Relaxed structures from a DFT study of F on O's site in SiO2 (P3221)

They can include metastable forms and reference structures, such as a clean host or a free molecule. Learned potentials proposed many of the starting structures, and made any amorphous part.

A periodic cell (1 F, 95 O and 48 Si atoms, net moment 1 μB), relaxed in HSE06:
144
Lattice="-12.2981 4.2602 0 -2.4596 -12.7805 0 7.3788 4.2602 10.8321" pbc="T T T"
Si -6.077 -10.522 0.01
Si -13.475 -6.28 0.005
Si -3.692 -6.268 0.005
Si -6.075 -1.988 0.014
Si -1.155 -1.991 0.016
Si -10.812 -2.992 0.462
O -7.098 -6.021 0.627
O -4.591 -1.757 0.596
O -7.088 2.481 0.637
O -4.623 -10.292 0.656
O -12.039 -6.012 0.676
O -2.3 -5.927 0.716
O -11.993 2.495 0.65
O -9.557 -2.004 0.808
O -12.164 -2.356 1.032
O -4.686 -6.85 1.132
O -9.561 -6.725 1.095
O -9.537 1.722 1.145
O -2.18 -11.066 1.15
O -7.001 -2.472 1.241
O -2.155 -2.483 1.18
O -4.627 1.805 1.182
Si -3.621 -10.8 1.812
Si -10.985 -6.492 1.799
Si -6.115 -6.539 1.794
Si -1.248 -6.463 1.803
Si -3.623 -2.245 1.794
Si -10.981 1.989 1.803
Si -6.091 2.015 1.814
Si -8.443 -2.314 1.933
O -1.716 -7.873 2.426
O -4.157 -3.619 2.436
O -11.472 -7.877 2.458
O -6.67 -7.894 2.452
O 0.785 -3.637 2.459
O -6.58 0.631 2.47
O -1.69 0.61 2.465
O -8.819 -3.7 2.673
O -5.994 -5.415 2.941
O -3.526 -9.683 2.97
O -10.869 -5.379 2.96
O -1.107 -5.393 2.996
O -8.437 -1.122 3.015
O -3.58 -1.123 2.953
O 1.429 -1.143 2.95
O -6.066 3.136 2.975
Si -7.586 -8.51 3.623
Si -2.602 -8.529 3.603
Si -5.073 -4.269 3.591
Si -0.155 -4.253 3.609
Si -7.49 0.012 3.647
Si -2.639 0.001 3.617
Si -9.946 4.261 3.605
Si -9.947 -4.271 3.676
O -10.896 -3.075 4.193
O -1.094 -3.104 4.226
O 1.403 1.129 4.249
O -8.507 -7.365 4.28
O -3.549 -7.414 4.272
O -6.026 -3.155 4.257
O -8.406 1.149 4.319
O -3.561 1.152 4.26
O -1.625 -9.142 4.732
O -4.121 -4.895 4.734
O 0.768 -4.868 4.783
O -6.543 -0.63 4.782
O -1.723 -0.632 4.784
O -9.013 3.649 4.771
O -4.183 3.645 4.769
O -9.186 -4.91 4.937
Si -3.619 -6.27 5.404
Si 1.3 -6.257 5.393
Si -6.075 -2.033 5.413
Si -1.169 -2.01 5.401
Si -3.629 2.279 5.412
Si 1.325 2.256 5.399
Si -8.579 -6.29 5.481
Si -8.507 2.285 5.457
O -4.609 -1.835 6.039
O 0.29 -1.764 6.032
O -2.168 2.556 6.029
O -7.107 -5.988 6.057
O -2.172 -6.04 6.065
O -9.554 -1.764 6.063
O -7.074 2.54 6.147
O 2.772 2.475 6.072
O 0.29 -6.803 6.527
O 0.286 1.779 6.536
O -4.642 -6.737 6.559
O -2.147 -2.555 6.562
O -7.094 -2.502 6.573
O 2.753 -2.455 6.594
O -4.609 1.775 6.591
O -7.079 5.934 6.654
Si -1.149 -6.552 7.202
Si -6.093 -6.493 7.2
Si -8.545 -2.251 7.223
Si -3.605 -2.323 7.197
Si 1.282 -2.245 7.207
Si -1.168 2.025 7.178
Si -6.047 2.006 7.273
Si 3.753 1.979 7.254
O 0.788 -3.637 7.846
O -1.718 0.63 7.763
O -4.189 4.901 7.797
O -1.663 -7.927 7.861
O 3.235 -7.878 7.893
O -4.124 -3.691 7.862
O -6.564 0.615 7.89
O 3.193 0.622 7.909
O -3.535 -1.187 8.335
O -6.02 -5.408 8.389
O -1.046 -5.436 8.36
O 3.832 -5.377 8.366
O 1.295 -1.12 8.363
O -1.078 3.108 8.366
O 3.84 3.12 8.389
O -5.939 3.085 8.471
Si -2.591 -0.036 8.935
Si 2.306 -8.519 9.043
Si -5.069 -4.277 9.03
Si -0.128 -4.286 9.003
Si -7.525 0.005 9.033
Si 2.226 0.003 9.04
Si -0.153 4.248 9.019
Si -5.068 4.317 9.005
O -1.085 5.404 9.639
O 1.356 -7.401 9.703
O -1.084 -3.174 9.66
O -5.987 -3.117 9.661
O 3.853 -3.099 9.664
O -3.516 1.064 9.674
O 1.304 1.152 9.685
O -6.025 5.413 9.679
O -1.598 -0.654 10.052
F -4.045 3.861 10.112
O -4.151 -4.897 10.199
O 0.815 -4.889 10.162
O -6.624 -0.638 10.205
O 3.12 -0.644 10.209
O 0.755 3.643 10.209
O 5.71 3.647 10.198
Si -1.15 -2.017 10.777
Si -1.161 6.497 10.821

A periodic cell (1 F, 95 O and 48 Si atoms, charge -1), relaxed in HSE06:
144
Lattice="-12.2981 4.2602 0 -2.4596 -12.7805 0 7.3788 4.2602 10.8321" pbc="T T T"
Si -10.995 -1.984 0.029
Si -6.082 -1.995 0.01
Si -8.561 2.222 0.008
Si -3.551 -6.216 0.081
O -12.011 -6.036 0.592
O -4.63 -1.747 0.645
O -11.994 2.451 0.638
O -7.098 2.49 0.629
O -4.612 -10.291 0.652
O -7.097 -6.023 0.656
O -9.537 -1.74 0.67
O -2.153 -5.934 0.816
O -9.56 -6.811 1.098
O -2.18 -2.46 1.13
O -4.621 1.792 1.149
O -2.158 -11.005 1.166
O -4.625 -6.748 1.166
O -12.005 -2.494 1.161
O -7.084 -2.47 1.178
O -9.549 1.704 1.164
Si -3.608 -10.771 1.82
Si -11.008 -6.544 1.752
Si -6.079 -6.514 1.804
Si -3.623 -2.251 1.796
Si -8.537 -2.234 1.831
Si -11.019 1.907 1.822
Si -6.082 2.003 1.779
Si -1.09 -6.444 1.946
O -11.546 -7.909 2.406
O -6.594 -7.897 2.45
O 0.745 -3.732 2.42
O -6.578 0.608 2.401
O -1.641 -7.88 2.48
O -9.039 -3.623 2.463
O -4.155 -3.62 2.456
O -1.66 0.632 2.473
O -10.898 -5.424 2.9
O 1.364 -1.167 2.924
O -3.554 -1.127 2.946
O -6.013 3.117 2.942
O -3.534 -9.637 2.96
O -6.021 -5.388 2.956
O -8.453 -1.112 2.99
O -0.893 -5.432 3.149
Si -7.523 -8.544 3.598
Si -2.584 -8.509 3.614
Si -10 -4.276 3.587
Si -5.089 -4.251 3.61
Si -2.567 -0.053 3.62
Si -7.483 0.022 3.602
Si -10.012 4.234 3.568
Si 0.224 -4.34 3.908
O -10.962 -3.183 4.226
O 1.356 1.12 4.223
O -8.456 -7.421 4.267
O -3.525 -7.375 4.263
O -6.033 -3.129 4.271
O -3.487 1.065 4.324
O -8.323 1.198 4.277
O -0.974 -3.355 4.527
O -9.071 -4.923 4.737
F 1.431 -3.448 4.695
O -1.622 -0.77 4.696
O -6.511 -0.603 4.721
O -4.118 3.584 4.727
O -9.056 3.656 4.731
O -1.688 -9.17 4.782
O -4.177 -4.887 4.772
Si 1.155 -6.149 5.216
Si -8.558 -6.286 5.406
Si -3.646 -6.259 5.417
Si -6.11 -1.994 5.415
Si -3.604 2.231 5.426
Si 1.287 2.219 5.4
Si -8.512 2.309 5.423
Si -1.111 -2.087 5.487
O -9.68 -1.669 5.967
O -7.116 -6.023 6.068
O -2.247 -5.978 6.135
O -4.676 -1.799 6.112
O 2.736 2.447 6.06
O -2.164 2.513 6.081
O -7.06 2.596 6.076
O 0.25 -1.631 6.233
O -4.673 -6.8 6.538
O 0.231 -6.711 6.462
O -7.207 -2.406 6.516
O -2.19 -2.463 6.636
O 2.82 -2.378 6.64
O 0.282 1.716 6.558
O -4.627 1.771 6.583
O -7.102 5.997 6.564
Si -8.679 -2.145 7.131
Si -6.105 -6.542 7.209
Si -1.166 -6.499 7.203
Si -6.083 2.023 7.221
Si -1.156 1.987 7.223
Si 3.751 1.989 7.224
Si -3.644 -2.257 7.261
Si 1.339 -2.224 7.255
O 3.168 -7.797 7.821
O 0.838 -3.645 7.838
O -6.629 0.635 7.822
O -1.659 -7.887 7.865
O -4.145 -3.641 7.915
O -1.705 0.621 7.869
O 3.245 0.626 7.911
O -4.167 4.86 7.851
O 3.727 -5.288 8.308
O -6.008 -5.43 8.37
O -1.04 -5.405 8.384
O -3.595 -1.12 8.409
O -5.995 3.087 8.428
O -1.052 3.108 8.375
O 3.843 3.136 8.352
O 1.435 -1.189 8.498
Si 2.32 -8.501 8.993
Si -5.09 -4.295 9.041
Si -0.097 -4.26 8.998
Si -7.558 0.025 8.994
Si -2.629 0.003 9.038
Si -5.069 4.248 9.041
Si -0.133 4.262 9.015
Si 2.346 -0.009 9.091
O -1.034 -3.119 9.639
O 1.375 -7.405 9.699
O -6.052 -3.182 9.685
O 3.932 -3.061 9.739
O 1.377 1.122 9.708
O -3.53 1.155 9.7
O -6.017 5.383 9.666
O -1.088 5.384 9.661
O -6.626 -0.683 10.102
O 5.754 3.634 10.11
O -4.168 -4.919 10.202
O 0.832 -4.877 10.166
O -1.68 -0.637 10.175
O 0.793 3.639 10.177
O -4.108 3.654 10.187
O 3.307 -0.575 10.256
Si 1.318 -6.26 10.827
Si -6.097 -2.025 10.804
Si -1.153 -2.018 10.807
Si 6.232 2.258 10.813

A periodic cell (1 F, 95 O and 48 Si atoms, charge +1), relaxed in HSE06:
144
Lattice="-12.2981 4.2602 0 -2.4596 -12.7805 0 7.3788 4.2602 10.8321" pbc="T T T"
Si -6.068 -10.528 0.009
Si -13.457 -6.272 0.013
Si -8.538 -6.28 0.004
Si -10.94 -2.159 0.049
Si -8.527 2.251 0.01
Si -1.148 -1.992 0.055
O -2.195 -6.003 0.643
O -4.621 -1.77 0.647
O -4.614 -10.28 0.652
O -12.004 -6.014 0.657
O -7.093 -6.026 0.656
O -9.548 -1.76 0.674
O -11.988 2.508 0.675
O -7.076 2.485 0.657
O -12.061 -2.46 1.107
O -2.161 -11.039 1.167
O -9.55 -6.772 1.157
O -4.639 -6.779 1.152
O -7.084 -2.499 1.151
O -2.165 -2.485 1.19
O -9.542 1.74 1.159
O -4.613 1.765 1.171
Si -3.616 -10.791 1.811
Si -10.998 -6.527 1.811
Si -6.087 -6.53 1.812
Si -1.216 -6.509 1.81
Si -8.507 -2.261 1.841
Si -3.631 -2.256 1.823
Si -10.979 1.997 1.831
Si -6.066 1.996 1.817
O -1.687 -7.904 2.435
O -11.517 0.599 2.429
O -1.682 0.605 2.442
O -11.521 -7.903 2.457
O -6.603 -7.905 2.466
O -9.061 -3.635 2.458
O -4.139 -3.642 2.458
O -6.58 0.614 2.462
O -3.537 -9.679 2.978
O -10.916 -5.403 2.965
O -6.004 -5.409 2.967
O -1.087 -5.403 2.963
O 1.4 -1.168 3.003
O -8.455 -1.13 2.976
O -3.564 -1.137 2.978
O -6.005 3.11 2.981
Si -7.533 -8.529 3.624
Si -2.605 -8.534 3.611
Si -9.987 -4.27 3.625
Si -5.074 -4.268 3.614
Si -0.146 -4.265 3.609
Si -7.51 0.006 3.627
Si -2.611 -0.005 3.611
Si -9.975 4.255 3.631
O -1.077 -3.119 4.238
O -8.47 -7.393 4.276
O -3.533 -7.389 4.255
O -10.922 -3.126 4.256
O -6.019 -3.132 4.253
O -8.442 1.147 4.271
O -3.534 1.145 4.254
O 1.375 1.124 4.27
O -1.648 -9.143 4.755
O -9.056 -4.893 4.784
O -4.143 -4.891 4.775
O 0.785 -4.891 4.763
O -6.59 -0.629 4.786
O -1.68 -0.628 4.77
O -9.027 3.649 4.787
O -4.144 3.636 4.794
Si -8.538 -6.272 5.429
Si -3.603 -6.267 5.409
Si 1.303 -6.267 5.419
Si -6.081 -2.019 5.419
Si -1.154 -2.009 5.406
Si -8.53 2.262 5.432
Si -3.605 2.254 5.415
Si 1.32 2.26 5.412
O 2.783 2.488 6.045
O -7.079 -6.037 6.074
O -2.154 -6.019 6.056
O -9.54 -1.766 6.059
O -4.622 -1.791 6.056
O 0.3 -1.771 6.051
O -7.077 2.497 6.099
O -2.158 2.502 6.073
O -4.607 -6.771 6.575
O 0.299 -6.765 6.577
O -7.085 -2.514 6.579
O -2.156 -2.519 6.562
O 2.759 -2.496 6.583
O -4.605 1.742 6.582
O 0.317 1.792 6.586
O -7.059 6.012 6.616
Si -6.047 -6.493 7.213
Si -1.155 -6.519 7.22
Si -8.54 -2.27 7.22
Si -3.609 -2.283 7.205
Si 1.298 -2.262 7.218
Si -6.064 1.941 7.211
Si -1.14 2.011 7.222
Si 3.762 1.996 7.224
O -1.687 -7.898 7.862
O 3.234 -7.91 7.86
O -4.122 -3.652 7.876
O 0.786 -3.641 7.867
O -6.58 0.585 7.881
O -1.645 0.618 7.859
O 3.248 0.615 7.87
O -4.106 4.89 7.891
O -5.989 -5.406 8.393
O -1.083 -5.405 8.382
O 3.83 -5.417 8.386
O -3.533 -1.146 8.354
O 1.356 -1.132 8.369
O -5.954 3.052 8.416
O -1.095 3.118 8.398
O 3.823 3.113 8.384
Si -5.14 4.298 8.923
Si 2.309 -8.533 9.021
Si -5.052 -4.261 9.041
Si -0.143 -4.269 9.026
Si -7.535 -0.024 9.037
Si -2.573 -0.037 8.99
Si 2.295 -0.002 9.018
Si -0.146 4.261 9.028
O -3.521 1.13 9.637
O 1.391 -7.405 9.7
O -5.992 -3.125 9.68
O -1.08 -3.129 9.672
O 3.84 -3.125 9.663
O 1.369 1.144 9.665
O -1.095 5.387 9.683
O -5.959 5.313 9.794
F -4.069 3.577 10.124
O 5.729 3.59 10.144
O -4.129 -4.89 10.202
O 0.792 -4.896 10.18
O -6.602 -0.632 10.202
O -1.685 -0.633 10.19
O 3.222 -0.632 10.177
O 0.786 3.64 10.187
Si 3.731 -2.012 10.823
Si 1.308 2.26 10.825

The perfect supercell (96 O and 48 Si atoms), relaxed in DD-r2SCAN:
144
Lattice="-12.2981 4.2602 0 -2.4596 -12.7805 0 7.3788 4.2602 10.8321" pbc="T T T"
Si -6.084 -10.537 0
Si -13.463 -6.277 0
Si -8.543 -6.277 0
Si -3.624 -6.277 0
Si -11.003 -2.017 0
Si -6.084 -2.017 0
Si -1.164 -2.017 0
Si -8.543 2.243 0
O -4.658 -10.294 0.677
O -12.036 -6.034 0.677
O -7.117 -6.034 0.677
O -2.198 -6.034 0.677
O -9.577 -1.773 0.677
O -4.658 -1.773 0.677
O -12.036 2.487 0.677
O -7.117 2.487 0.677
O -2.198 -11.007 1.128
O -9.577 -6.747 1.128
O -4.658 -6.747 1.128
O -12.036 -2.487 1.128
O -7.117 -2.487 1.128
O -2.198 -2.487 1.128
O -9.577 1.773 1.128
O -4.658 1.773 1.128
Si -3.624 -10.764 1.805
Si -11.003 -6.504 1.805
Si -6.084 -6.504 1.805
Si -1.164 -6.504 1.805
Si -8.543 -2.243 1.805
Si -3.624 -2.243 1.805
Si -11.003 2.017 1.805
Si -6.084 2.017 1.805
O -11.505 -7.86 2.483
O -6.586 -7.86 2.483
O -1.666 -7.86 2.483
O -9.045 -3.6 2.483
O -4.126 -3.6 2.483
O 0.793 -3.6 2.483
O -6.586 0.66 2.483
O -1.666 0.66 2.483
O -3.514 -9.634 2.933
O -10.893 -5.373 2.933
O -5.974 -5.373 2.933
O -1.055 -5.373 2.933
O -8.433 -1.113 2.933
O -3.514 -1.113 2.933
O 1.405 -1.113 2.933
O -5.974 3.147 2.933
Si -7.51 -8.52 3.611
Si -2.59 -8.52 3.611
Si -9.969 -4.26 3.611
Si -5.05 -4.26 3.611
Si -0.131 -4.26 3.611
Si -7.51 0 3.611
Si -2.59 0 3.611
Si -9.969 4.26 3.611
O -8.434 -7.407 4.288
O -3.514 -7.407 4.288
O -10.893 -3.147 4.288
O -5.974 -3.147 4.288
O -1.055 -3.147 4.288
O -8.434 1.113 4.288
O -3.514 1.113 4.288
O 1.405 1.113 4.288
O -1.667 -9.18 4.739
O -9.046 -4.92 4.739
O -4.126 -4.92 4.739
O 0.793 -4.92 4.739
O -6.586 -0.66 4.739
O -1.667 -0.66 4.739
O -9.046 3.6 4.739
O -4.126 3.6 4.739
Si -8.543 -6.277 5.416
Si -3.624 -6.277 5.416
Si 1.295 -6.277 5.416
Si -6.084 -2.017 5.416
Si -1.164 -2.017 5.416
Si -8.543 2.243 5.416
Si -3.624 2.243 5.416
Si 1.295 2.243 5.416
O -7.117 -6.034 6.093
O -2.198 -6.034 6.093
O -9.577 -1.773 6.093
O -4.658 -1.773 6.093
O 0.262 -1.773 6.093
O -7.117 2.487 6.093
O -2.198 2.487 6.093
O 2.721 2.487 6.093
O -4.658 -6.747 6.544
O 0.262 -6.747 6.544
O -7.117 -2.487 6.544
O -2.198 -2.487 6.544
O 2.721 -2.487 6.544
O -4.658 1.773 6.544
O 0.262 1.773 6.544
O -7.117 6.033 6.544
Si -6.084 -6.504 7.221
Si -1.164 -6.504 7.221
Si -8.543 -2.243 7.221
Si -3.624 -2.243 7.221
Si 1.295 -2.243 7.221
Si -6.084 2.017 7.221
Si -1.164 2.017 7.221
Si 3.755 2.017 7.221
O -1.666 -7.86 7.899
O 3.253 -7.86 7.899
O -4.126 -3.6 7.899
O 0.793 -3.6 7.899
O -6.586 0.66 7.899
O -1.666 0.66 7.899
O 3.253 0.66 7.899
O -4.126 4.92 7.899
O -5.974 -5.373 8.349
O -1.055 -5.373 8.349
O 3.865 -5.373 8.349
O -3.514 -1.113 8.349
O 1.405 -1.113 8.349
O -5.974 3.147 8.349
O -1.055 3.147 8.349
O 3.865 3.147 8.349
Si 2.329 -8.52 9.027
Si -5.05 -4.26 9.027
Si -0.131 -4.26 9.027
Si -7.51 0 9.027
Si -2.59 0 9.027
Si 2.329 0 9.027
Si -5.05 4.26 9.027
Si -0.131 4.26 9.027
O 1.405 -7.407 9.704
O -5.974 -3.147 9.704
O -1.055 -3.147 9.704
O 3.865 -3.147 9.704
O -3.514 1.113 9.704
O 1.405 1.113 9.704
O -5.974 5.374 9.704
O -1.055 5.374 9.704
O -4.126 -4.92 10.155
O 0.793 -4.92 10.155
O -6.586 -0.66 10.155
O -1.667 -0.66 10.155
O 3.253 -0.66 10.155
O -4.126 3.6 10.155
O 0.793 3.6 10.155
O 5.712 3.6 10.155

The perfect supercell (96 O and 48 Si atoms), relaxed in r2SCAN:
144
Lattice="-12.2981 4.2602 0 -2.4596 -12.7805 0 7.3788 4.2602 10.8321" pbc="T T T"
Si -6.073 -10.518 0
Si -13.451 -6.258 0
Si -8.532 -6.258 0
Si -3.613 -6.258 0
Si -10.992 -1.998 0
Si -6.072 -1.998 0
Si -1.153 -1.998 0
Si -8.532 2.263 0
O -4.611 -10.28 0.638
O -11.99 -6.02 0.638
O -7.071 -6.02 0.638
O -2.151 -6.02 0.638
O -9.53 -1.76 0.638
O -4.611 -1.76 0.638
O -11.99 2.5 0.638
O -7.071 2.5 0.638
O -2.151 -11.021 1.168
O -9.53 -6.761 1.168
O -4.611 -6.761 1.168
O -11.99 -2.5 1.168
O -7.071 -2.5 1.168
O -2.151 -2.5 1.168
O -9.53 1.76 1.168
O -4.611 1.76 1.168
Si -3.613 -10.783 1.805
Si -10.992 -6.523 1.805
Si -6.073 -6.523 1.805
Si -1.153 -6.523 1.805
Si -8.532 -2.263 1.805
Si -3.613 -2.263 1.805
Si -10.992 1.998 1.805
Si -6.073 1.998 1.805
O -11.517 -7.907 2.443
O -6.597 -7.907 2.443
O -1.678 -7.907 2.443
O -9.057 -3.647 2.443
O -4.138 -3.647 2.443
O -11.517 0.613 2.443
O -6.597 0.613 2.443
O -1.678 0.613 2.443
O -3.549 -9.667 2.973
O -10.928 -5.407 2.973
O -6.009 -5.407 2.973
O -1.09 -5.407 2.973
O -8.469 -1.147 2.973
O -3.549 -1.147 2.973
O 1.37 -1.147 2.973
O -6.009 3.113 2.973
Si -7.532 -8.52 3.611
Si -2.613 -8.52 3.611
Si -9.992 -4.26 3.611
Si -5.072 -4.26 3.611
Si -0.153 -4.26 3.611
Si -7.532 0 3.611
Si -2.613 0 3.611
Si -9.992 4.26 3.611
O -8.469 -7.373 4.248
O -3.549 -7.373 4.248
O -10.928 -3.113 4.248
O -6.009 -3.113 4.248
O -1.09 -3.113 4.248
O -8.469 1.147 4.248
O -3.549 1.147 4.248
O 1.37 1.147 4.248
O -1.678 -9.133 4.778
O -9.057 -4.873 4.778
O -4.138 -4.873 4.778
O 0.781 -4.873 4.778
O -6.597 -0.613 4.778
O -1.678 -0.613 4.778
O -9.057 3.647 4.778
O -4.138 3.647 4.778
Si -8.532 -6.258 5.416
Si -3.613 -6.258 5.416
Si 1.306 -6.258 5.416
Si -6.073 -1.998 5.416
Si -1.153 -1.998 5.416
Si -8.532 2.263 5.416
Si -3.613 2.263 5.416
Si 1.306 2.263 5.416
O -7.071 -6.02 6.054
O -2.151 -6.02 6.054
O -9.53 -1.76 6.054
O -4.611 -1.76 6.054
O 0.308 -1.76 6.054
O -7.071 2.5 6.054
O -2.151 2.5 6.054
O 2.768 2.5 6.054
O -4.611 -6.761 6.584
O 0.308 -6.761 6.584
O -7.071 -2.5 6.584
O -2.151 -2.5 6.584
O 2.768 -2.5 6.584
O -4.611 1.76 6.584
O 0.308 1.76 6.584
O -7.071 6.02 6.584
Si -6.073 -6.523 7.221
Si -1.153 -6.523 7.221
Si -8.532 -2.263 7.221
Si -3.613 -2.263 7.221
Si 1.306 -2.263 7.221
Si -6.072 1.998 7.221
Si -1.153 1.998 7.221
Si 3.766 1.998 7.221
O -1.678 -7.907 7.859
O -9.057 -3.647 7.859
O -4.138 -3.647 7.859
O 0.781 -3.647 7.859
O -6.597 0.613 7.859
O -1.678 0.613 7.859
O 3.241 0.613 7.859
O -4.138 4.873 7.859
O -6.009 -5.407 8.389
O -1.09 -5.407 8.389
O 3.829 -5.407 8.389
O -3.549 -1.147 8.389
O 1.37 -1.147 8.389
O -6.009 3.113 8.389
O -1.09 3.113 8.389
O 3.829 3.113 8.389
Si 2.307 -8.52 9.027
Si -5.072 -4.26 9.027
Si -0.153 -4.26 9.027
Si -7.532 0 9.027
Si -2.613 0 9.027
Si 2.307 0 9.027
Si -5.072 4.26 9.027
Si -0.153 4.26 9.027
O 1.37 -7.373 9.664
O -6.009 -3.113 9.664
O -1.09 -3.113 9.664
O 3.829 -3.113 9.664
O -3.549 1.147 9.664
O 1.37 1.147 9.664
O -6.009 5.407 9.664
O -1.09 5.407 9.664
O -4.138 -4.873 10.194
O 0.781 -4.873 10.194
O -6.597 -0.613 10.194
O -1.678 -0.613 10.194
O 3.241 -0.613 10.194
O -4.138 3.647 10.194
O 0.781 3.647 10.194
O 5.701 3.647 10.194

A periodic cell (1 F, 95 O and 48 Si atoms, net moment 1 μB), relaxed in HSE06:
144
Lattice="-12.2981 4.2602 0 -2.4596 -12.7805 0 7.3788 4.2602 10.8321" pbc="T T T"
Si -8.523 -6.283 0.018
Si -6.073 -2.052 0.041
Si -8.529 2.265 0.001
Si -3.565 -6.246 0.055
O -11.993 2.802 0.508
O -4.601 -10.287 0.618
O -11.974 -6.03 0.649
O -9.511 -1.769 0.64
O -7.075 -6.026 0.673
O -4.614 -1.794 0.669
O -7.078 2.488 0.654
O -2.144 -5.965 0.769
O -2.143 -11.01 1.141
O -11.97 -2.501 1.142
O -9.531 -6.802 1.167
O -4.605 -6.763 1.172
O -7.072 -2.558 1.203
O -2.111 -2.43 1.162
O -4.602 1.787 1.152
O -9.584 1.869 1.152
Si -11.069 2.176 1.669
Si -3.594 -10.756 1.787
Si -10.984 -6.545 1.812
Si -6.051 -6.506 1.825
Si -8.53 -2.264 1.822
Si -3.572 -2.238 1.815
Si -6.054 2.007 1.804
Si -1.082 -6.498 1.863
O 0.471 -3.451 2.058
O -11.544 -7.915 2.45
O -6.554 0.619 2.441
O -6.578 -7.875 2.482
O -1.601 -7.872 2.51
O -9.091 -3.613 2.488
O -4.045 -3.623 2.49
O -1.657 0.662 2.463
O -3.513 -9.616 2.924
O -8.446 -1.114 2.947
O -10.897 -5.439 2.978
O -5.94 -5.377 2.97
O -3.52 -1.107 2.963
O 1.312 -1.125 2.96
O -5.978 3.123 2.966
O -0.881 -5.415 3.058
Si -0.114 -4.055 3.418
Si -7.512 -8.518 3.625
Si -2.578 -8.51 3.623
Si -9.993 -4.284 3.642
Si -4.995 -4.255 3.633
Si -7.497 0.009 3.598
Si -2.59 0.031 3.615
Si -10.025 4.257 3.611
O -8.401 1.168 4.243
O -8.47 -7.405 4.282
O -3.514 -7.372 4.266
F 1.218 -4.206 4.274
O -10.966 -3.209 4.334
O -5.941 -3.127 4.283
O -1.079 -3.09 4.25
O 1.33 1.127 4.257
O -3.535 1.154 4.272
O -1.688 -9.162 4.797
O -9.023 -4.898 4.773
O -4.06 -4.883 4.79
O -6.573 -0.625 4.753
O -1.653 -0.592 4.772
O -9.099 3.627 4.768
O -4.108 3.65 4.779
Si -8.522 -6.274 5.431
Si -3.561 -6.27 5.442
Si -6.065 -1.994 5.422
Si -1.146 -1.972 5.42
Si 1.288 2.235 5.428
Si -8.534 2.264 5.412
Si -3.608 2.27 5.434
Si 1.192 -6.399 5.551
O 2.763 2.437 6.031
O -2.102 -6.085 6.103
O -7.057 -6.041 6.053
O -9.612 -1.785 6.096
O -4.628 -1.721 6.091
O 0.302 -1.741 6.081
O -7.099 2.549 6.084
O -2.157 2.485 6.094
O -4.589 -6.755 6.586
O -7.105 -2.475 6.555
O -2.164 -2.484 6.557
O 2.758 -2.526 6.557
O -4.633 1.795 6.582
O 0.302 1.758 6.612
O -7.066 6.036 6.603
O 0.308 -7.034 6.768
Si -6.051 -6.524 7.215
Si -3.612 -2.255 7.22
Si 1.316 -2.267 7.222
Si -8.551 -2.235 7.223
Si -6.083 2.044 7.231
Si 3.761 2.001 7.218
Si -1.156 -6.61 7.305
Si -1.161 1.966 7.251
O -4.132 -3.652 7.821
O 0.769 -3.648 7.845
O -1.773 -7.943 7.943
O 3.248 -7.877 7.878
O -1.666 0.564 7.861
O 3.267 0.63 7.9
O -6.588 0.654 7.864
O -4.111 4.879 7.862
O 3.779 3.164 8.331
O -5.991 -5.403 8.371
O -1.054 -5.441 8.415
O 3.847 -5.365 8.375
O -3.53 -1.177 8.415
O 1.431 -1.17 8.399
O -6.006 3.158 8.397
O -1.125 3.043 8.452
Si 2.247 -8.478 8.985
Si -5.042 -4.268 9
Si -0.138 -4.266 9.028
Si -7.494 0.012 9.031
Si -2.592 -0.031 9.042
Si -5.041 4.279 9.034
Si 2.346 -0.018 9.054
Si -0.208 4.192 9.105
O 1.33 -7.328 9.635
O -5.961 -3.131 9.666
O -1.071 -3.123 9.671
O 3.919 -3.105 9.732
O -3.517 1.126 9.666
O 1.386 1.096 9.708
O -5.938 5.441 9.697
O -1.137 5.329 9.756
O -4.067 -4.889 10.122
O 0.813 -4.839 10.197
O -6.542 -0.634 10.159
O -1.666 -0.638 10.214
O 3.294 -0.62 10.214
O -4.1 3.627 10.166
O 0.755 3.582 10.244
O 5.59 3.668 10.162
Si 1.314 -6.236 10.819
Si -6.042 -2.01 10.82
Si -3.583 2.252 10.817
Si 6.227 2.349 10.799
